Relaxed surfaces of AlSi2Fe3 (P-3m1)

Miller indices refer to the conventional cell with roughly a = 3.9 Å, c = 4.8 Å. A slab's termination, or an adsorbate's site, needn't be the most stable one. Unless it was free, the lattice is the bulk crystal's, which may come from another functional.

A (10-12) slab with Fe6Si6 beyond the crystal's formula (4 Al, 18 Fe and 14 Si atoms), relaxed in r2SCAN:
36
Lattice="3.8948 0 0 0 8.2728 0 0 0 23.9942" pbc="T T F"
Fe 1.947 1.443 7.119
Si 0 2.802 7.119
Si 0 5.517 7.122
Fe 1.947 6.88 7.121
Si 0 0.033 7.172
Fe 1.947 4.167 7.181
Al 1.947 0.03 9.053
Fe 0 1.46 9.098
Si 1.947 2.764 9.059
Fe 0 4.137 9.067
Si 1.947 5.56 9.094
Fe 0 6.891 9.055
Si 0 0.009 10.988
Fe 1.947 1.407 11.016
Fe 1.947 4.136 10.974
Al 0 5.542 11.026
Si 0 2.808 11.062
Fe 1.947 6.957 11.063
Fe 0 1.38 12.931
Si 1.947 5.528 12.932
Si 1.947 0.055 13.007
Al 1.947 2.794 12.968
Fe 0 4.2 13.02
Fe 0 6.929 12.978
Al 0 0.033 14.941
Fe 1.947 1.445 14.939
Si 0 2.776 14.9
Fe 1.947 4.2 14.927
Si 0 5.573 14.935
Fe 1.947 6.877 14.896
Si 1.947 0.03 16.822
Fe 0 4.169 16.814
Fe 0 1.457 16.874
Si 1.947 2.819 16.872
Si 1.947 5.535 16.875
Fe 0 6.894 16.875

A (10-12) slab with Fe6Si6 beyond the crystal's formula (10 Al, 36 Fe and 26 Si atoms), relaxed in r2SCAN:
72
Lattice="7.7897 0 0 0 8.2728 0 0 0 23.9942" pbc="T T F"
Al 0 2.792 6.97
Fe 2.013 1.399 7.11
Fe 5.777 1.399 7.111
Si 3.895 2.807 7.139
Si 0 5.487 7.12
Si 3.895 5.554 7.126
Fe 1.934 6.882 7.123
Fe 5.856 6.882 7.123
Si 0 0.067 7.166
Fe 1.998 4.205 7.176
Fe 5.792 4.206 7.177
Si 3.895 8.269 7.177
Si 1.937 2.762 9.022
Si 5.853 2.761 9.023
Fe 0 6.892 9.046
Al 1.948 0.029 9.057
Al 5.842 0.03 9.059
Fe 0 1.45 9.109
Fe 3.895 1.459 9.112
Fe 0 4.142 9.075
Fe 3.895 4.137 9.081
Si 1.946 5.56 9.097
Si 5.844 5.56 9.099
Fe 3.895 6.89 9.066
Si 0 0.009 10.982
Si 3.895 0.011 10.993
Fe 1.947 1.409 11.016
Fe 5.843 1.409 11.02
Fe 1.947 4.134 10.97
Fe 5.843 4.132 10.973
Al 0 5.541 11.021
Al 3.895 5.54 11.033
Si -0.001 2.81 11.064
Si 3.896 2.809 11.062
Fe 1.948 6.955 11.061
Fe 5.842 6.956 11.063
Fe 0 1.38 12.931
Fe 3.894 1.381 12.933
Si 1.947 5.527 12.932
Si 5.843 5.526 12.93
Si 1.947 0.053 13.001
Si 5.843 0.054 13.012
Al 1.947 2.797 12.961
Al 5.842 2.795 12.973
Fe -0.001 4.204 13.022
Fe 3.895 4.203 13.024
Fe -0.001 6.927 12.974
Fe 3.895 6.927 12.978
Al 0 0.034 14.935
Al 3.894 0.034 14.937
Fe 1.947 1.446 14.928
Fe 5.842 1.444 14.948
Si 3.896 2.776 14.897
Si 7.788 2.776 14.896
Fe 1.947 4.199 14.914
Fe 5.843 4.195 14.92
Fe 1.947 6.877 14.882
Fe 5.842 6.886 14.886
Si 3.905 5.575 14.972
Si 7.779 5.575 14.971
Si 1.947 0.067 16.817
Fe 0.051 4.131 16.817
Fe 3.844 4.131 16.818
Si 5.842 8.269 16.829
Fe 3.908 1.454 16.872
Fe 7.776 1.454 16.871
Si 1.947 2.783 16.868
Si 5.842 2.849 16.874
Si 1.947 5.529 16.856
Fe 0.065 6.937 16.883
Fe 3.829 6.937 16.884
Al 5.842 5.545 17.024

A (10-12) slab (6 Al, 18 Fe and 12 Si atoms), relaxed in r2SCAN:
36
Lattice="3.8948 0 0 0 8.2728 0 0 0 23.9942" pbc="T T F"
Al 0 2.799 6.974
Fe 1.947 1.349 7.106
Si 0 5.521 7.122
Fe 1.947 6.884 7.124
Si 0 0.037 7.171
Fe 1.947 4.251 7.178
Si 1.947 2.758 8.982
Al 1.947 0.028 9.067
Fe 0 1.451 9.119
Fe 0 4.142 9.085
Si 1.947 5.561 9.106
Fe 0 6.891 9.056
Si 0 0.012 10.986
Fe 1.947 1.412 11.02
Fe 1.947 4.129 10.969
Al 0 5.539 11.026
Si 0 2.811 11.063
Fe 1.947 6.955 11.063
Fe 0 1.381 12.931
Si 1.947 5.525 12.931
Si 1.947 0.052 13.008
Al 1.947 2.798 12.968
Fe 0 4.208 13.025
Fe 0 6.924 12.974
Al 0 0.036 14.927
Fe 1.947 1.445 14.938
Si 0 2.775 14.888
Fe 1.947 4.195 14.909
Fe 1.947 6.885 14.875
Si 0 5.578 15.013
Si 1.947 0.027 16.823
Fe 0 4.086 16.816
Fe 0 1.452 16.87
Si 1.947 2.815 16.872
Fe 0 6.987 16.888
Al 1.947 5.538 17.021

A (10-12) slab with AlFeSi2 beyond the crystal's formula (12 Al, 34 Fe and 24 Si atoms), relaxed in r2SCAN:
70
Lattice="7.7897 0 0 0 8.2728 0 0 0 23.9942" pbc="T T F"
Al 4.001 2.74 7.018
Al 7.684 2.739 7.021
Fe 1.948 1.372 7.123
Si 0.047 5.496 7.135
Si 3.848 5.496 7.132
Fe 1.947 6.866 7.129
Fe 5.843 6.861 7.108
Si 0.026 0.01 7.19
Si 3.869 0.01 7.187
Fe 1.947 4.174 7.157
Fe 5.843 4.318 7.211
Al 5.843 0.09 8.945
Si 1.947 2.769 8.993
Si 5.842 2.775 8.985
Al 1.947 0.011 9.068
Fe 3.876 1.449 9.145
Fe 3.897 4.13 9.086
Fe 7.787 4.129 9.09
Si 1.946 5.548 9.095
Si 5.843 5.578 9.13
Fe 3.907 6.899 9.056
Fe 7.778 6.899 9.059
Fe 0.019 1.449 9.15
Si 3.899 0.006 10.994
Fe 1.945 1.402 11.038
Fe 5.845 1.408 10.989
Fe 1.946 4.129 10.971
Fe 5.844 4.13 10.972
Al 0 5.546 11.032
Al 3.895 5.538 11.022
Fe 5.843 6.969 11.037
Si 7.787 8.271 11.005
Si 0 2.811 11.087
Si 3.895 2.817 11.077
Fe 1.947 6.951 11.06
Fe 3.895 1.385 12.934
Si 1.948 5.519 12.917
Si 5.842 5.525 12.907
Si 1.944 0.057 13.001
Si 5.845 0.065 12.989
Fe 0 1.367 12.957
Al 1.948 2.799 12.972
Al 5.842 2.79 12.962
Fe 3.897 4.207 13.023
Fe 7.788 4.207 13.022
Fe 3.897 6.934 12.957
Fe 7.787 6.928 13.006
Fe 1.967 6.888 14.849
Fe 5.823 6.888 14.844
Al 3.895 0.053 14.926
Fe 1.936 1.437 14.939
Fe 5.854 1.437 14.935
Si 3.896 2.788 14.899
Si 7.789 2.759 14.864
Fe 1.945 4.206 14.908
Fe 5.845 4.207 14.904
Si 0.001 5.561 15.009
Si 3.895 5.567 15.001
Al 0 8.246 15.049
Si 1.973 0.054 16.807
Si 5.816 0.053 16.804
Fe -0.001 4.018 16.783
Fe 3.896 4.162 16.837
Fe 3.896 1.47 16.865
Fe 7.789 1.475 16.887
Si 1.994 2.84 16.863
Si 5.796 2.84 16.859
Fe 3.895 6.964 16.871
Al 1.841 5.596 16.977
Al 5.948 5.597 16.973

A (10-12) slab with Si2 beyond the crystal's formula (12 Al, 36 Fe and 26 Si atoms), relaxed in r2SCAN:
74
Lattice="3.8948 0 0 0 16.5456 0 0 0 27.7325" pbc="T T F"
Si 0 0.072 7.293
Al 1.947 8.322 8.847
Al 1.947 0.032 8.948
Fe 0 15.142 8.938
Fe 0 1.484 8.998
Si 1.947 2.772 8.969
Fe 0 4.113 8.998
Si 1.947 5.548 9.041
Fe 0 6.862 8.971
Fe 0 9.781 9.044
Si 1.947 11.048 8.984
Fe 0 12.416 8.986
Si 1.947 13.811 9.014
Si 0 8.28 10.845
Si 0 0.008 10.885
Fe 1.947 1.401 10.935
Fe 1.947 4.141 10.926
Al 0 5.552 10.936
Fe 1.947 12.411 10.92
Al 0 13.804 10.95
Si 0 2.838 11.003
Fe 1.947 6.973 10.984
Fe 1.947 9.664 10.951
Si 0 11.08 10.976
Fe 1.947 15.238 10.971
Fe 0 1.382 12.84
Fe 0 9.651 12.838
Si 1.947 0.059 12.926
Al 1.947 2.792 12.9
Fe 0 4.207 12.94
Si 1.947 5.538 12.855
Fe 0 6.937 12.887
Si 1.947 8.335 12.929
Al 1.947 11.059 12.894
Fe 0 12.472 12.936
Si 1.947 13.799 12.858
Fe 0 15.203 12.883
Al 0 0.043 14.833
Si 0 2.777 14.806
Fe 1.947 4.178 14.849
Fe 1.947 6.909 14.797
Al 0 8.322 14.838
Si 0 11.046 14.803
Fe 1.947 12.444 14.846
Fe 1.947 15.174 14.793
Fe 1.947 1.453 14.893
Si 0 5.582 14.875
Fe 1.947 9.73 14.895
Si 0 13.843 14.877
Fe 0 12.408 16.749
Si 1.947 16.543 16.73
Fe 0 1.434 16.798
Si 1.947 2.827 16.847
Fe 0 4.143 16.761
Al 1.947 5.577 16.783
Fe 0 6.97 16.812
Si 1.947 8.3 16.757
Fe 0 9.717 16.781
Al 1.947 13.829 16.796
Fe 0 15.24 16.807
Si 1.947 11.101 16.887
Fe 1.947 1.351 18.735
Si 0 5.57 18.718
Fe 1.947 6.964 18.746
Si 0 8.333 18.748
Fe 1.947 9.599 18.689
Si 0 13.833 18.692
Fe 1.947 15.268 18.735
Si 0 0.063 18.764
Al 0 2.804 18.784
Fe 1.947 4.238 18.794
Fe 1.947 12.518 18.762
Al 0 11.059 18.886
Si 1.947 2.763 20.439

A (10-12) slab with Al3Fe3 beyond the crystal's formula (14 Al, 36 Fe and 22 Si atoms), relaxed in r2SCAN:
72
Lattice="3.8948 0 0 0 16.5456 0 0 0 23.9942" pbc="T T F"
Al 0 2.823 6.967
Al 0 11.025 6.977
Al 0 13.812 6.982
Fe 1.947 1.38 7.108
Si 0 5.526 7.116
Fe 1.947 6.874 7.136
Fe 1.947 9.589 7.116
Fe 1.947 15.25 7.109
Si 0 0.051 7.175
Fe 1.947 4.264 7.187
Si 0 8.282 7.172
Fe 1.947 12.426 7.167
Si 1.947 2.77 8.986
Si 1.947 11.012 8.995
Si 1.947 13.838 9.035
Al 1.947 0.04 9.071
Fe 0 1.465 9.117
Fe 0 4.148 9.09
Si 1.947 5.562 9.118
Fe 0 6.886 9.068
Al 1.947 8.288 9.08
Fe 0 9.707 9.126
Fe 0 12.393 9.097
Fe 0 15.178 9.069
Si 0 0.007 10.975
Fe 1.947 1.416 11.016
Fe 1.947 4.131 10.973
Al 0 5.538 11.032
Si 0 8.283 11
Fe 1.947 9.683 11.024
Fe 1.947 12.404 10.961
Al 0 13.809 11.021
Si 0 2.814 11.06
Fe 1.947 6.955 11.075
Si 0 11.086 11.068
Fe 1.947 15.224 11.059
Fe 0 1.382 12.919
Si 1.947 5.523 12.934
Fe 0 9.658 12.935
Si 1.947 13.796 12.926
Si 1.947 0.053 12.995
Al 1.947 2.798 12.962
Fe 0 4.205 13.021
Fe 0 6.92 12.978
Si 1.947 8.329 13.019
Al 1.947 11.073 12.973
Fe 0 12.478 13.033
Fe 0 15.199 12.97
Al 0 0.048 14.914
Fe 1.947 1.45 14.926
Si 0 2.774 14.876
Fe 1.947 4.188 14.905
Fe 1.947 6.872 14.877
Al 0 8.297 14.923
Fe 1.947 9.704 14.926
Fe 1.947 12.489 14.897
Fe 1.947 15.175 14.868
Si 0 5.566 15.008
Si 0 11.044 14.959
Si 0 13.87 14.999
Si 1.947 0.054 16.822
Fe 0 4.072 16.807
Si 1.947 8.285 16.819
Fe 0 12.456 16.827
Fe 0 1.463 16.858
Si 1.947 2.81 16.878
Fe 0 6.956 16.886
Fe 0 9.632 16.885
Fe 0 15.293 16.878
Al 1.947 5.514 17.027
Al 1.947 11.07 17.012
Al 1.947 13.857 17.017

A (10-12) slab with Al4Fe2Si8 beyond the crystal's formula (14 Al, 32 Fe and 28 Si atoms), relaxed in r2SCAN:
74
Lattice="7.7897 0 0 0 8.2728 0 0 0 25.9286" pbc="T T F"
Al 1.351 5.492 6.988
Al 6.439 5.492 6.988
Fe 3.895 1.374 7.085
Si 2.264 2.978 7.202
Si 5.525 2.978 7.202
Si 2.388 8.001 7.162
Si 5.402 8.001 7.162
Fe 1.924 1.357 8.92
Fe 5.866 1.357 8.92
Al 0 2.778 8.877
Fe 1.938 6.862 9.031
Fe 5.852 6.862 9.031
Si 0 0.044 9.122
Si 3.895 0.039 9.14
Al 3.895 2.801 9.084
Fe 1.948 4.223 9.099
Fe 5.842 4.223 9.099
Si 3.895 5.505 9.111
Si 0 5.505 9.174
Al 1.944 0.034 10.995
Al 5.845 0.034 10.995
Fe 0 1.445 11.012
Fe 3.895 1.429 11.046
Si 1.942 2.752 10.965
Si 5.848 2.752 10.965
Fe 0 4.121 11.004
Fe 3.895 4.144 11.04
Fe 0 6.902 10.981
Fe 3.895 6.892 10.976
Si 1.954 5.556 11.087
Si 5.836 5.556 11.087
Si 0 0.02 12.916
Si 3.895 0.014 12.933
Fe 1.947 4.125 12.93
Fe 5.843 4.125 12.93
Fe 1.947 1.407 12.964
Fe 5.842 1.407 12.964
Si 0 2.8 12.996
Si 3.895 2.794 13.013
Al 0 5.536 12.953
Al 3.895 5.551 12.976
Fe 1.948 6.962 12.998
Fe 5.842 6.962 12.998
Si 1.941 5.531 14.842
Si 5.849 5.531 14.842
Fe 0 1.385 14.882
Fe 3.895 1.369 14.917
Al 1.951 2.78 14.934
Al 5.839 2.78 14.934
Fe 3.895 4.185 14.948
Fe 0 6.943 14.888
Fe 3.895 6.966 14.924
Si 1.953 0.062 14.964
Si 5.837 0.062 14.964
Fe 0 4.195 14.952
Al 0 0.013 16.845
Si 0 2.776 16.788
Si 3.895 2.77 16.807
Si 0 5.582 16.818
Si 3.895 5.582 16.754
Fe 1.947 6.864 16.829
Fe 5.843 6.864 16.829
Fe 1.957 4.225 16.897
Fe 5.833 4.225 16.897
Fe 1.971 1.457 17.008
Fe 5.819 1.457 17.008
Al 3.895 0.036 17.051
Si 1.631 8.109 18.727
Si 6.159 8.109 18.727
Fe 0 1.44 18.844
Si 1.507 3.086 18.766
Si 6.283 3.086 18.766
Al 2.544 5.595 18.941
Al 5.245 5.595 18.941

A (10-12) slab with Al4Fe2Si4 beyond the crystal's formula (8 Al, 14 Fe and 12 Si atoms), relaxed in r2SCAN:
34
Lattice="3.8948 0 0 0 8.2728 0 0 0 27.8068" pbc="T T F"
Al 0 6.985 8.54
Al 1.947 5.257 8.87
Fe 0 1.224 9.039
Si 1.947 0.146 9.071
Si 1.947 2.73 9.089
Al 0 2.833 10.863
Fe 1.947 6.887 10.865
Fe 1.947 1.395 10.972
Fe 1.947 4.214 11.037
Si 0 5.484 10.988
Si 0 0.084 11.062
Al 1.947 0.018 12.926
Fe 0 1.444 12.947
Si 1.947 2.769 12.912
Fe 0 4.151 12.932
Fe 0 6.886 12.866
Si 1.947 5.536 12.991
Si 0 0.029 14.816
Fe 1.947 1.414 14.875
Si 0 2.796 14.895
Fe 1.947 4.121 14.86
Al 0 5.546 14.881
Fe 1.947 6.951 14.94
Si 1.947 5.481 16.745
Si 1.947 0.081 16.819
Fe 0 1.351 16.769
Fe 0 4.169 16.835
Al 1.947 2.732 16.944
Fe 0 6.95 16.942
Si 0 2.834 18.718
Si 0 5.419 18.735
Fe 1.947 4.34 18.768
Al 0 0.307 18.936
Al 1.947 6.852 19.267

A (10-12) slab with Al3FeSi2 beyond the crystal's formula (8 Al, 16 Fe and 12 Si atoms), relaxed in r2SCAN:
36
Lattice="3.8948 0 0 0 8.2728 0 0 0 23.9942" pbc="T T F"
Al 1.947 6.906 6.831
Al 0 2.804 6.929
Fe 1.947 1.309 7.086
Si 0 5.333 7.11
Si 0 0.231 7.187
Fe 1.947 4.306 7.167
Fe 0 6.884 8.899
Si 1.947 2.768 8.994
Al 1.947 0.058 9.103
Fe 0 1.451 9.118
Fe 0 4.143 9.07
Si 1.947 5.501 9.163
Si 0 0.02 11.002
Fe 1.947 1.408 11.043
Fe 1.947 4.122 10.982
Al 0 5.544 11.007
Fe 1.947 6.949 11.017
Si 0 2.809 11.077
Si 1.947 5.527 12.917
Si 1.947 0.043 12.992
Fe 0 1.388 12.977
Al 1.947 2.793 12.987
Fe 0 4.214 13.012
Fe 0 6.928 12.951
Si 0 2.835 14.832
Al 0 0.005 14.891
Fe 1.947 4.194 14.924
Fe 1.947 6.885 14.876
Si 0 5.568 15
Fe 1.947 1.452 15.095
Fe 0 4.031 16.827
Si 1.947 8.105 16.807
Si 1.947 3.003 16.884
Fe 0 7.027 16.909
Al 1.947 5.532 17.065
Al 0 1.43 17.163

A (10-12) slab with Al2Fe2Si8 beyond the crystal's formula (12 Al, 32 Fe and 28 Si atoms), relaxed in r2SCAN:
72
Lattice="7.7897 0 0 0 8.2728 0 0 0 25.9286" pbc="T T F"
Fe 7.783 1.376 7.115
Al 1.938 5.486 7.098
Si 1.614 2.97 7.194
Si 1.469 8.001 7.151
Si 6.215 8.096 7.247
Si 6.108 2.883 7.277
Fe 1.984 1.353 8.899
Al 3.901 2.783 8.872
Fe 5.834 1.363 9.013
Fe 1.961 6.881 9.038
Fe 5.815 6.865 9.032
Si 3.908 0.037 9.128
Al 0.005 2.804 9.097
Fe 1.952 4.212 9.118
Fe 5.828 4.215 9.076
Si 3.912 5.508 9.073
Si 7.752 5.507 9.095
Si 0.001 0.049 9.159
Al 1.956 0.039 10.999
Al 5.837 0.02 11.01
Fe 3.897 1.446 11.014
Si 1.961 2.747 10.976
Si 5.831 2.765 10.964
Fe 3.892 4.133 10.992
Fe 7.784 4.152 11.034
Fe 0.001 6.889 10.97
Fe 3.892 6.889 10.973
Fe 0.003 1.432 11.06
Si 1.95 5.557 11.078
Si 5.837 5.555 11.09
Si 0.003 0.012 12.944
Si 3.893 0.017 12.909
Fe 1.946 4.131 12.93
Fe 5.841 4.126 12.926
Fe 1.947 1.407 12.964
Fe 5.842 1.407 12.964
Si 0.002 2.797 13.019
Si 3.892 2.802 12.985
Al 3.894 5.534 12.951
Al 0.001 5.553 12.977
Fe 1.949 6.956 12.998
Fe 5.843 6.961 13.002
Si 5.848 5.532 14.839
Fe 3.892 1.382 14.869
Fe 7.787 1.368 14.915
Al 1.939 2.775 14.93
Al 5.847 2.794 14.918
Si 1.945 5.529 14.851
Fe 3.901 6.935 14.895
Fe 0.003 6.954 14.936
Si 5.853 0.049 14.964
Si 1.934 0.067 14.953
Fe 0.003 4.198 14.955
Fe 3.894 4.198 14.959
Al 3.889 0.01 16.831
Si 3.894 2.765 16.769
Si 7.777 2.777 16.801
Si 3.933 5.579 16.833
Fe 1.943 6.875 16.811
Fe 5.851 1.451 16.916
Fe 1.934 4.206 16.891
Fe 5.87 4.221 16.897
Si 7.773 5.579 16.855
Fe 5.856 6.872 16.853
Fe 1.911 1.461 17.029
Al 7.784 0.031 17.057
Si 5.47 2.991 18.681
Si 2.281 8.117 18.735
Si 5.576 8.204 18.652
Fe 3.901 1.438 18.814
Si 2.426 3.086 18.777
Al 1.957 5.601 18.831

A (10-12) slab with Al3FeSi2 beyond the crystal's formula (8 Al, 16 Fe and 12 Si atoms), relaxed in r2SCAN:
36
Lattice="3.8948 0 0 0 8.2728 0 0 0 23.9942" pbc="T T F"
Al 1.947 1.324 6.771
Al 0 3.007 6.976
Si 0 5.549 6.968
Fe 1.947 6.885 7.124
Fe 1.947 4.319 7.171
Si 0 8.086 7.204
Fe 0 1.442 8.965
Si 1.947 2.832 9.044
Al 1.947 0.002 9.093
Fe 0 4.138 9.071
Si 1.947 5.554 9.141
Fe 0 6.879 9.074
Si 0 0.019 10.984
Fe 1.947 1.417 10.973
Si 0 2.814 11.036
Fe 1.947 4.142 10.989
Al 0 5.538 11.045
Fe 1.947 6.959 11.097
Fe 0 1.378 12.898
Al 1.947 2.798 12.949
Si 1.947 0.045 13.01
Fe 0 4.194 13.006
Si 1.947 5.522 12.958
Fe 0 6.919 13.021
Al 0 0.062 14.901
Fe 1.947 1.457 14.92
Si 0 2.782 14.853
Fe 1.947 4.198 14.923
Si 0 5.504 14.95
Fe 1.947 6.894 15.029
Si 1.947 0.251 16.79
Fe 0 4.017 16.823
Fe 0 1.451 16.87
Si 1.947 2.787 17.026
Al 1.947 5.329 17.018
Al 0 7.012 17.223
